Relaxed structures: Pnma LaAsTe(001) on I4/mmm K2HgO2(001)

4 cells of LaAsTe(001) on 9 of K2HgO2(001), with [010] along [2-10]; the film is strained by +4.3% and −2.9% in the plane and −0.1% along its normal. The learned potential PET-MAD placed the film on the substrate, for up to three pairs of terminations. DFT then relaxed up to 6 Å on each side of the interface, with the rest of the substrate held and the rest of the film rigid, and the same atoms of each slab alone.

The interface (40 As, 27 Hg, 54 K, 40 La, 54 O and 40 Te atoms), relaxed in r2SCAN+rVV10:
255
Lattice="3.856 7.7119 0 -15.4239 3.856 0 0 0 60.48" pbc="T T F"
K -5.777 1.931 7.626
K -1.921 1.931 7.626
K -13.489 5.787 7.626
K -9.633 5.787 7.626
K -5.777 5.787 7.626
K -1.921 5.787 7.626
K 1.935 5.787 7.626
K -9.633 9.643 7.626
K -5.777 9.643 7.626
O -15.416 3.859 8.047
O -11.56 3.859 8.047
O -7.704 3.859 8.047
O -3.848 3.859 8.047
O 0.008 3.859 8.047
O -11.56 7.715 8.047
O -7.704 7.715 8.047
O -3.848 7.715 8.047
O 0.008 7.715 8.047
Hg -15.42 3.859 10.022
Hg -11.564 3.859 10.022
Hg -7.708 3.859 10.022
Hg -3.852 3.859 10.022
Hg 0.004 3.859 10.022
Hg -11.564 7.715 10.022
Hg -7.708 7.715 10.022
Hg -3.852 7.715 10.022
Hg 0.004 7.715 10.022
O -11.573 3.855 11.992
O -7.717 3.855 11.992
O -3.861 3.855 11.992
O -0.005 3.855 11.992
O -11.573 7.711 11.992
O -7.717 7.711 11.992
O -3.861 7.711 11.992
O -0.005 7.711 11.992
O 3.851 7.711 11.992
K -5.784 1.928 12.378
K -1.928 1.928 12.378
K -13.496 5.784 12.378
K -9.64 5.784 12.378
K -5.784 5.784 12.378
K -1.928 5.784 12.378
K 1.928 5.784 12.378
K -9.64 9.64 12.378
K -5.784 9.64 12.378
K 0 0 14.617
K -11.568 3.856 14.617
K -7.712 3.856 14.617
K -3.856 3.856 14.617
K 0 3.856 14.617
K -11.568 7.712 14.617
K -7.712 7.712 14.617
K -3.856 7.712 14.617
K 0 7.712 14.617
O -5.784 1.928 15.008
O -1.928 1.928 15.008
O -13.496 5.784 15.008
O -9.64 5.784 15.008
O -5.784 5.784 15.008
O -1.928 5.784 15.008
O 1.928 5.784 15.008
O -9.64 9.64 15.008
O -5.784 9.64 15.008
Hg -5.784 1.928 16.994
Hg -1.928 1.928 16.994
Hg -13.496 5.784 16.994
Hg -9.64 5.784 16.994
Hg -5.784 5.784 16.994
Hg -1.928 5.784 16.994
Hg 1.928 5.784 16.994
Hg -9.64 9.64 16.994
Hg -5.784 9.64 16.994
O -5.784 1.928 18.981
O -1.928 1.928 18.981
O -13.496 5.784 18.981
O -9.64 5.784 18.981
O -5.784 5.784 18.981
O -1.928 5.784 18.981
O 1.928 5.784 18.981
O -9.64 9.64 18.981
O -5.784 9.64 18.981
K 0 0 19.372
K -11.568 3.856 19.372
K -7.712 3.856 19.372
K -3.856 3.856 19.372
K 0 3.856 19.372
K -11.568 7.712 19.372
K -7.712 7.712 19.372
K -3.856 7.712 19.372
K 0 7.712 19.372
K -5.784 1.928 21.611
K -1.928 1.928 21.611
K -13.496 5.784 21.611
K -9.64 5.784 21.611
K -5.784 5.784 21.611
K -1.928 5.784 21.611
K 1.928 5.784 21.611
K -9.64 9.64 21.611
K -5.784 9.64 21.611
O -0.027 3.831 21.761
O -7.716 3.856 21.82
O -7.732 7.702 21.752
O -0.024 7.692 21.782
O -15.408 3.86 21.894
O -3.901 3.874 22.49
O -11.68 7.68 22.544
O -11.572 3.878 22.554
O -3.91 7.736 22.574
Hg 0.16 3.858 23.705
Hg -7.54 7.778 23.701
Hg 0.009 7.82 23.743
Hg -7.64 3.813 23.787
Hg -11.537 11.52 23.872
Hg -11.834 3.982 24.515
Hg -3.962 3.964 24.46
Hg -11.691 7.541 24.513
Hg -3.735 7.633 24.539
O 0.326 3.959 25.625
O -7.389 7.89 25.623
O -7.578 3.792 25.729
O 0.012 7.96 25.673
O -11.518 11.444 25.82
K -1.498 5.717 25.957
K -9.626 9.431 25.999
K -9.153 5.852 26.129
K -1.706 1.898 26.318
K -5.754 2.006 26.305
O -12.162 3.922 26.512
O -3.989 3.98 26.491
O -11.468 7.505 26.543
O -3.447 7.548 26.56
K 1.841 6.033 26.674
K -5.616 9.691 26.698
K -5.946 6.039 26.802
K -13.95 6.022 26.863
La -12.628 3.589 28.797
La -2.48 7.459 28.83
Te -7.947 8.235 28.803
La -4.053 3.661 28.864
Te -1.063 4.465 28.877
La -11.006 7.473 28.864
Te 0.563 8.309 28.885
Te -9.688 4.484 28.986
As 0.085 1.141 29.836
As -6.686 5.059 29.942
As 1.956 5.111 29.933
As -4.809 8.999 29.993
As -6.466 2.467 30.732
As -13.234 6.256 30.703
As -11.251 10.196 30.688
As -4.55 6.321 30.777
La 1.691 7.757 31.94
Te -12.007 3.196 31.997
Te -3.321 3.192 32.013
La -8.909 3.905 32.031
La -0.235 3.904 31.982
Te -10.098 7.054 32.012
Te -1.415 7.054 31.99
La -7.012 7.76 31.98
La -5.555 1.978 33.935
La -12.303 5.834 33.935
La -3.627 5.834 33.935
La -10.375 9.69 33.935
Te 0.027 1.259 33.981
Te -6.721 5.115 33.981
Te 1.954 5.115 33.981
Te -4.793 8.971 33.981
As -9.846 4.474 35.142
As -1.17 4.474 35.142
As -7.918 8.33 35.142
As 0.758 8.33 35.142
As -11.971 3.091 35.947
As -3.295 3.091 35.947
As -10.043 6.947 35.947
As -1.367 6.947 35.947
Te -6.43 2.449 37.114
Te -13.178 6.305 37.114
Te -4.502 6.305 37.114
Te -11.25 10.161 37.114
La -0.847 1.73 37.163
La -7.595 5.586 37.163
La 1.081 5.586 37.163
La -5.667 9.442 37.163
La -12.897 3.658 39.104
La -4.221 3.658 39.104
La -10.969 7.514 39.104
La -2.293 7.514 39.104
Te -9.804 4.379 39.153
Te -1.128 4.379 39.153
Te -7.876 8.235 39.153
Te 0.8 8.235 39.153
As 0.08 1.166 40.32
As -6.668 5.022 40.32
As 2.008 5.022 40.32
As -4.74 8.878 40.32
As -6.478 2.543 41.124
As -13.226 6.399 41.124
As -4.55 6.399 41.124
As -11.298 10.255 41.124
Te -12.024 3.186 42.286
Te -3.348 3.186 42.286
La -8.929 3.908 42.334
La -0.253 3.908 42.334
Te -10.096 7.042 42.286
Te -1.42 7.042 42.286
La -7.001 7.763 42.334
La 1.675 7.763 42.334
Te 0.027 1.259 44.327
La -5.555 1.978 44.281
Te -6.721 5.115 44.327
Te 1.954 5.115 44.327
La -12.303 5.834 44.281
La -3.627 5.834 44.281
Te -4.793 8.971 44.327
La -10.375 9.69 44.281
As -9.846 4.474 45.488
As -1.17 4.474 45.488
As -7.918 8.33 45.488
As 0.758 8.33 45.488
As -11.971 3.091 46.294
As -3.295 3.091 46.294
As -10.043 6.947 46.294
As -1.367 6.947 46.294
La -0.847 1.73 47.51
Te -6.43 2.449 47.46
La -7.595 5.586 47.51
La 1.081 5.586 47.51
Te -13.178 6.305 47.46
Te -4.502 6.305 47.46
La -5.667 9.442 47.51
Te -11.25 10.161 47.46
Te -9.931 4.427 49.316
Te -1.255 4.427 49.316
Te -8.003 8.283 49.316
Te 0.673 8.283 49.316
La -12.964 3.647 49.562
La -4.288 3.647 49.562
La -11.036 7.503 49.562
La -2.36 7.503 49.562
As 0.096 1.221 50.727
As -6.652 5.077 50.727
As 2.024 5.077 50.727
As -4.724 8.933 50.727
As -6.539 2.48 51.605
As -13.287 6.336 51.605
As -4.611 6.336 51.605
As -11.359 10.192 51.605
La -9.134 4.016 52.274
La -0.459 4.016 52.274
La -7.206 7.872 52.274
La 1.47 7.872 52.274
Te -12.004 3.072 52.855
Te -3.328 3.072 52.855
Te -10.076 6.928 52.855
Te -1.4 6.928 52.855

The strained slab of Pnma LaAsTe(001) alone (40 As, 40 La and 40 Te atoms), relaxed in r2SCAN+rVV10:
120
Lattice="3.856 7.7119 0 -15.4239 3.856 0 0 0 38.4" pbc="T T F"
Te -9.75 4.46 7.141
Te -1.078 4.46 7.141
Te -7.822 8.315 7.141
Te 0.85 8.316 7.141
La -12.675 3.554 7.615
La -4.003 3.555 7.614
La -10.747 7.41 7.615
La -2.075 7.41 7.614
As 0.114 1.21 8.32
As -6.636 5.066 8.322
As 2.042 5.066 8.32
As -4.708 8.922 8.322
As -6.443 2.476 9.233
As -13.19 6.331 9.233
As -4.515 6.332 9.233
As -11.262 10.187 9.233
La -8.858 3.9 10.388
La -0.181 3.901 10.387
La -6.93 7.756 10.388
La 1.746 7.756 10.387
Te -11.904 3.147 10.582
Te -3.228 3.147 10.582
Te -9.976 7.003 10.582
Te -1.3 7.003 10.582
La -5.548 1.985 12.414
La -12.296 5.841 12.414
La -3.62 5.841 12.414
La -10.368 9.697 12.414
Te 0.034 1.266 12.46
Te -6.714 5.122 12.46
Te 1.962 5.122 12.46
Te -4.786 8.978 12.46
As -9.839 4.481 13.621
As -1.163 4.481 13.621
As -7.911 8.337 13.621
As 0.765 8.337 13.621
As -11.964 3.098 14.426
As -3.288 3.098 14.426
As -10.036 6.954 14.426
As -1.36 6.954 14.426
La -0.84 1.737 15.642
Te -6.423 2.456 15.593
La -7.588 5.593 15.642
La 1.088 5.593 15.642
Te -13.171 6.312 15.593
Te -4.495 6.312 15.593
La -5.66 9.449 15.642
Te -11.243 10.168 15.593
La -12.89 3.665 17.583
La -4.214 3.665 17.583
Te -9.797 4.386 17.632
Te -1.121 4.386 17.632
La -10.962 7.521 17.583
La -2.286 7.521 17.583
Te -7.869 8.242 17.632
Te 0.807 8.242 17.632
As 0.087 1.173 18.799
As -6.661 5.029 18.799
As 2.015 5.029 18.799
As -4.733 8.885 18.799
As -6.471 2.55 19.603
As -13.219 6.406 19.603
As -4.543 6.406 19.603
As -11.291 10.262 19.603
Te -12.017 3.193 20.765
Te -3.341 3.193 20.765
La -8.922 3.914 20.813
La -0.246 3.914 20.813
Te -10.089 7.049 20.765
Te -1.413 7.049 20.765
La -6.994 7.77 20.813
La 1.682 7.77 20.813
Te 0.034 1.266 22.806
La -5.548 1.985 22.76
Te -6.714 5.122 22.806
Te 1.962 5.122 22.806
La -12.296 5.841 22.76
La -3.62 5.841 22.76
Te -4.786 8.978 22.806
La -10.368 9.697 22.76
As -9.839 4.481 23.967
As -1.163 4.481 23.967
As -7.911 8.337 23.967
As 0.765 8.337 23.967
As -11.964 3.098 24.773
As -3.288 3.098 24.773
As -10.036 6.954 24.773
As -1.36 6.954 24.773
Te -6.423 2.456 25.939
Te -13.171 6.312 25.939
Te -4.495 6.312 25.939
Te -11.243 10.168 25.939
La -0.84 1.737 25.989
La -7.588 5.593 25.989
La 1.088 5.593 25.989
La -5.66 9.449 25.989
Te -9.924 4.434 27.795
Te -1.248 4.434 27.795
Te -7.996 8.29 27.795
Te 0.68 8.29 27.795
La -12.957 3.654 28.041
La -4.281 3.654 28.041
La -11.029 7.51 28.041
La -2.353 7.51 28.041
As 0.103 1.228 29.206
As -6.645 5.084 29.206
As 2.031 5.084 29.206
As -4.717 8.94 29.206
As -6.532 2.487 30.084
As -13.28 6.343 30.084
As -4.604 6.343 30.084
As -11.352 10.199 30.084
La -9.127 4.023 30.753
La -0.452 4.023 30.753
La -7.199 7.879 30.753
La 1.476 7.879 30.753
Te -11.997 3.079 31.334
Te -3.321 3.079 31.334
Te -10.069 6.935 31.334
Te -1.393 6.935 31.334
